Relaxed structures: Pbcn MgTe2O5(010) on R-3m RbErS2(0001)

2 cells of MgTe2O5(010) on 6 of RbErS2(0001), with [100] along [1-100]; the film is strained by +1.0% and −4.0% in the plane and +0.4% along its normal. The learned potential PET-MAD placed the film on the substrate, for up to three pairs of terminations. DFT then relaxed up to 6 Å on each side of the interface, with the rest of the substrate held and the rest of the film rigid, and the same atoms of each slab alone.

The interface (18 Er, 16 Mg, 80 O, 18 Rb, 36 S and 32 Te atoms), relaxed in r2SCAN+rVV10:
200
Lattice="-5.9989 -3.4635 0 5.9989 -10.3904 0 0 0 60.48" pbc="T T F"
Rb 1.977 -10.403 7.601
Rb -0.022 -6.94 7.601
Rb -2.022 -3.477 7.601
S -0.001 -11.543 9.684
S 3.993 -11.547 9.664
S -2.001 -8.079 9.684
S 1.993 -8.083 9.664
S -4.001 -4.616 9.684
S -0.007 -4.62 9.664
Er 4.009 -9.231 11.143
Er 2.01 -5.767 11.143
Er 0.01 -2.304 11.143
Er 1.978 -12.71 11.177
Er -0.021 -9.246 11.177
Er -2.021 -5.783 11.177
S 2.009 -10.382 12.663
S 5.984 -10.396 12.662
S 0.009 -6.919 12.663
S 3.984 -6.933 12.662
S -1.99 -3.455 12.663
S 1.985 -3.469 12.662
Rb 0 -11.545 14.981
Rb -2 -8.082 14.981
Rb 2 -8.082 14.981
Rb -3.999 -4.618 14.981
Rb 0 -4.618 14.981
Rb -2 -1.155 14.981
S 0 -9.236 17.324
S 3.999 -9.236 17.324
S -2 -5.772 17.324
S 2 -5.772 17.324
S -3.999 -2.309 17.324
S 0 -2.309 17.324
Er 2 -10.39 18.785
Er 0 -6.927 18.785
Er 3.999 -6.927 18.785
Er -2 -3.464 18.785
Er 2 -3.463 18.785
Er 0 0 18.785
S 0 -11.545 20.246
S -2 -8.082 20.246
S 2 -8.082 20.246
S -3.999 -4.618 20.246
S 0 -4.618 20.246
S -2 -1.155 20.246
Rb 0 -9.236 22.589
Rb 3.999 -9.236 22.589
Rb -2 -5.772 22.589
Rb 2 -5.772 22.589
Rb -3.999 -2.309 22.589
Rb 0 -2.309 22.589
S -1.998 -10.389 24.925
S 1.991 -10.399 24.923
S -3.99 -6.918 24.923
S -0.012 -6.929 24.925
S -5.993 -3.459 24.923
S -2.009 -3.465 24.923
Er -0.023 -11.569 26.404
Er -2.026 -8.082 26.407
Er 2.014 -8.074 26.381
Er -4.006 -4.622 26.418
Er 0.013 -4.605 26.391
Er -1.985 -1.145 26.387
S 2.001 -12.692 27.85
S -0.006 -9.255 27.802
S 1.994 -5.772 27.842
S 0.013 -2.299 27.815
S 3.988 -9.245 27.871
S -1.997 -5.754 27.861
Rb 1.919 -10.393 29.926
Rb -0.007 -7.033 29.888
Rb -1.922 -3.326 29.977
O 3.93 -11.547 32.351
O 1.078 -6.383 32.503
O -0.17 -8.798 32.599
O 4.409 -7.77 32.603
O -3.236 -3.602 32.603
O 1.374 -2.571 32.641
Mg 4.343 -9.704 32.84
Mg 1.351 -4.501 32.881
Te -0.208 -10.487 33.566
Te -0.19 -7.118 33.639
Te -3.212 -5.292 33.563
Te -3.232 -1.907 33.598
O -0.204 -13.011 34.155
O 2.905 -9.932 34.199
O -3.195 -7.763 34.186
O -0.1 -4.741 34.216
O -2.135 -2.501 35.019
O -1.106 -9.831 35.1
O 0.845 -7.733 35.09
O -4.075 -4.646 35.117
Te 2.854 -8.814 35.701
Te 2.885 -5.355 35.727
Te -0.148 -3.607 35.704
Te -0.11 -0.17 35.722
O 1.11 -12.95 36.614
O -1.893 -7.769 36.641
O 1.623 -9.802 36.662
O 4.367 -9.67 36.671
O -1.385 -4.588 36.664
O 1.36 -4.464 36.68
Mg -0.131 -8.788 36.777
Mg -3.135 -3.587 36.771
Mg 1.357 -11.388 37.947
Mg -1.643 -6.193 37.947
O 2.858 -7.059 38.024
O -0.142 -1.864 38.024
O -0.404 -10.313 38.139
O 0.12 -7.27 38.136
O -3.403 -5.117 38.139
O -2.879 -2.074 38.136
Te 4.351 -7.906 39.042
Te 1.364 -6.215 39.043
Te 1.352 -2.711 39.042
Te -1.636 -1.02 39.043
O 0.393 -12.394 39.546
O 2.32 -10.385 39.547
O -2.606 -7.199 39.546
O -0.679 -5.189 39.547
O -1.757 -10.21 40.516
O 1.477 -7.373 40.516
O -4.756 -5.015 40.516
O -1.523 -2.178 40.516
Te 1.396 -9.681 41.017
Te -1.679 -7.905 41.013
Te -1.604 -4.486 41.017
Te -4.679 -2.71 41.013
O 5.827 -10.242 41.936
O 2.892 -9.077 41.936
O 2.828 -5.047 41.936
O -0.108 -3.882 41.936
O 1.359 -11.39 42.043
O -1.641 -6.195 42.043
Mg 2.861 -7.062 42.106
Mg -0.139 -1.867 42.106
Mg 4.361 -9.659 43.275
O -0.154 -8.793 43.336
Mg 1.361 -4.464 43.275
O -3.153 -3.598 43.336
O 4.324 -7.646 43.447
O 1.392 -6.479 43.443
O 1.324 -2.451 43.447
O -1.608 -1.284 43.443
Te -0.183 -10.5 44.367
Te -0.106 -7.079 44.362
Te -3.182 -5.305 44.367
Te -3.106 -1.884 44.362
O -0.256 -12.806 44.868
O 2.982 -9.973 44.868
O -3.256 -7.611 44.868
O -0.017 -4.777 44.868
O -1.111 -9.803 45.838
O 0.815 -7.788 45.83
O -4.111 -4.607 45.838
O -2.184 -2.593 45.83
Te 2.861 -8.807 46.337
Te 2.848 -5.311 46.338
Te -0.139 -3.612 46.337
Te -0.152 -0.115 46.338
O 1.09 -12.918 47.25
O 1.619 -9.867 47.239
O -1.909 -7.723 47.25
O -1.38 -4.672 47.239
O 4.354 -9.649 47.352
Mg -0.145 -8.793 47.432
O 1.355 -4.454 47.352
Mg -3.145 -3.598 47.432
Mg 1.355 -11.39 48.61
Mg -1.644 -6.195 48.61
O -0.395 -10.379 48.72
O 0.107 -7.21 48.726
O 2.858 -7.055 48.708
O -3.394 -5.184 48.72
O -2.893 -2.015 48.726
O -0.141 -1.86 48.708
Te 4.381 -7.939 49.674
Te 1.333 -6.178 49.667
Te 1.382 -2.744 49.674
Te -1.666 -0.983 49.667
O 0.392 -12.456 50.271
O 2.312 -10.324 50.267
O -2.607 -7.26 50.271
O -0.687 -5.129 50.267
O -1.683 -10.306 51.196
O 1.409 -7.26 51.197
O -4.683 -5.111 51.196
O -1.591 -2.064 51.197
Te 1.351 -13.072 51.795
Te 1.367 -9.695 51.794
Te -1.649 -7.877 51.795
Te -1.633 -4.5 51.794
Mg 2.863 -7.058 52.503
Mg -0.136 -1.862 52.503
O 1.357 -11.382 52.777
O 2.704 -8.955 52.84
O -1.642 -6.187 52.777
O -0.295 -3.76 52.84
O 0.03 -13.823 52.854
O -2.97 -8.627 52.854

The strained slab of Pbcn MgTe2O5(010) alone (16 Mg, 80 O and 32 Te atoms), relaxed in r2SCAN+rVV10:
128
Lattice="-5.9989 -3.4635 0 5.9989 -10.3904 0 0 0 33.6" pbc="T T F"
O -1.486 -11.233 6.641
O -4.485 -6.037 6.641
O -0.168 -8.796 6.704
O 1.207 -6.379 6.654
O -3.167 -3.6 6.704
O -1.792 -1.184 6.654
Mg 4.365 -9.671 6.991
Mg 1.365 -4.475 6.991
Te -0.17 -10.473 7.683
Te -0.133 -7.117 7.682
Te -3.17 -5.278 7.683
Te -3.132 -1.921 7.683
O -0.185 -12.914 8.314
O 2.91 -9.88 8.311
O -3.184 -7.719 8.314
O -0.09 -4.684 8.311
O -1.125 -9.871 9.203
O 0.803 -7.748 9.2
O -4.125 -4.676 9.203
O -2.197 -2.553 9.2
Te 2.83 -8.796 9.829
Te 2.866 -5.345 9.827
Te -0.169 -3.602 9.829
Te -0.134 -0.15 9.827
O 1.092 -12.995 10.774
O 1.605 -9.824 10.759
O 4.351 -9.656 10.794
O -1.907 -7.8 10.774
O -1.395 -4.629 10.759
O 1.352 -4.462 10.794
Mg -0.152 -8.811 10.878
Mg -3.151 -3.616 10.878
Mg 1.353 -11.406 12.062
O 2.853 -7.077 12.138
Mg -1.647 -6.211 12.062
O -0.146 -1.882 12.138
O 0.116 -7.288 12.25
O -2.884 -2.093 12.25
O -0.408 -10.331 12.253
O -3.407 -5.136 12.253
Te 4.347 -7.924 13.157
Te 1.359 -6.233 13.157
Te 1.348 -2.729 13.157
Te -1.64 -1.038 13.157
O 0.389 -12.412 13.66
O 2.316 -10.403 13.661
O -2.611 -7.217 13.66
O -0.684 -5.208 13.661
O -1.761 -10.229 14.63
O 1.472 -7.392 14.63
O -4.76 -5.033 14.63
O -1.527 -2.197 14.63
Te 1.392 -9.7 15.131
Te -1.683 -7.923 15.127
Te -1.608 -4.504 15.131
Te -4.683 -2.728 15.127
O 5.823 -10.261 16.05
O 2.824 -5.065 16.05
O 2.888 -9.095 16.05
O -0.112 -3.9 16.05
O 1.355 -11.409 16.157
Mg 2.856 -7.08 16.22
O -1.645 -6.213 16.157
Mg -0.143 -1.885 16.22
Mg 4.356 -9.678 17.389
Mg 1.357 -4.482 17.389
O -0.158 -8.811 17.45
O -3.158 -3.616 17.45
O 4.319 -7.664 17.561
O 1.387 -6.497 17.558
O 1.32 -2.469 17.561
O -1.612 -1.302 17.558
Te -0.187 -10.518 18.482
Te -0.111 -7.097 18.476
Te -3.187 -5.323 18.482
Te -3.11 -1.902 18.476
O -0.26 -12.824 18.982
O 2.978 -9.991 18.982
O -3.26 -7.629 18.982
O -0.022 -4.796 18.982
O 0.811 -7.806 19.945
O -2.189 -2.611 19.945
O -1.116 -9.821 19.953
O -4.115 -4.626 19.953
Te 2.856 -8.825 20.451
Te 2.843 -5.329 20.452
Te -0.143 -3.63 20.451
Te -0.156 -0.134 20.452
O 1.086 -12.936 21.364
O 1.615 -9.886 21.353
O -1.914 -7.741 21.364
O -1.385 -4.69 21.353
O 4.35 -9.667 21.467
Mg -0.15 -8.811 21.547
O 1.35 -4.472 21.467
Mg -3.149 -3.616 21.547
Mg 1.351 -11.409 22.724
Mg -1.648 -6.213 22.724
O -0.399 -10.398 22.835
O 0.102 -7.228 22.84
O 2.854 -7.073 22.822
O -3.398 -5.202 22.835
O -2.897 -2.033 22.84
O -0.145 -1.878 22.822
Te 4.377 -7.957 23.788
Te 1.329 -6.196 23.781
Te 1.378 -2.762 23.788
Te -1.671 -1.001 23.781
O 0.388 -12.474 24.385
O 2.308 -10.342 24.382
O -2.611 -7.279 24.385
O -0.691 -5.147 24.382
O -1.688 -10.325 25.311
O 1.404 -7.278 25.311
O -4.687 -5.13 25.311
O -1.595 -2.083 25.311
Te 1.362 -9.714 25.908
Te -1.653 -7.895 25.909
Te -1.637 -4.519 25.908
Te -4.652 -2.7 25.909
Mg 2.859 -7.076 26.617
Mg -0.14 -1.881 26.617
O 1.353 -11.401 26.891
O -1.647 -6.205 26.891
O 2.7 -8.973 26.954
O -2.974 -8.646 26.968
O -0.299 -3.778 26.954
O -5.973 -3.451 26.968
